Relaxed structures: P6/mmm TaB2(0001) on P-3m1 PtS2(0001)

4 cells of TaB2(0001) on 3 of PtS2(0001), with [2-1-10] along [1-100]; the film is strained by −0.1% and −0.1% in the plane and +0.2% along its normal. The learned potential PET-MAD placed the film on the substrate, for up to three pairs of terminations. DFT then relaxed up to 6 Å on each side of the interface, with the rest of the substrate held and the rest of the film rigid, and the same atoms of each slab alone.

The strained slab of P6/mmm TaB2(0001) alone (32 B and 16 Ta atoms), relaxed in r2SCAN+rVV10:
48
Lattice="0 6.1594 0 -5.3342 -3.0797 0 0 0 25.6" pbc="T T F"
Ta -3.562 -0.97 7.128
Ta -0.895 0.57 7.128
Ta -3.562 2.11 7.128
Ta -0.895 3.65 7.128
B -4.451 -2.51 8.632
B -1.784 -0.97 8.632
B -4.451 0.57 8.632
B -2.673 0.57 8.632
B -1.784 2.109 8.632
B -0.006 2.11 8.632
B -2.673 3.65 8.632
B -0.006 5.19 8.632
Ta -3.562 -0.97 10.296
Ta -0.895 0.57 10.296
Ta -3.562 2.11 10.296
Ta -0.895 3.65 10.296
B -4.451 -2.51 11.954
B -1.784 -0.97 11.954
B -4.451 0.57 11.954
B -2.673 0.57 11.954
B -1.784 2.11 11.954
B -0.006 2.11 11.954
B -2.673 3.65 11.954
B -0.006 5.189 11.954
Ta -3.562 -0.97 13.613
Ta -0.895 0.57 13.613
Ta -3.562 2.11 13.613
Ta -0.895 3.65 13.613
B -4.452 -2.51 15.255
B -1.784 -0.97 15.255
B -4.452 0.57 15.255
B -2.674 0.569 15.255
B -1.784 2.109 15.255
B -0.007 2.109 15.255
B -2.674 3.649 15.255
B -0.007 5.189 15.255
Ta -3.562 -0.973 16.891
Ta -0.895 0.567 16.891
Ta -3.562 2.107 16.891
Ta -0.895 3.647 16.891
B -4.45 -2.511 18.522
B -1.783 -0.972 18.522
B -4.45 0.568 18.522
B -2.672 0.567 18.522
B -1.783 2.108 18.522
B -0.005 2.107 18.522
B -2.672 3.646 18.522
B -0.005 5.186 18.522
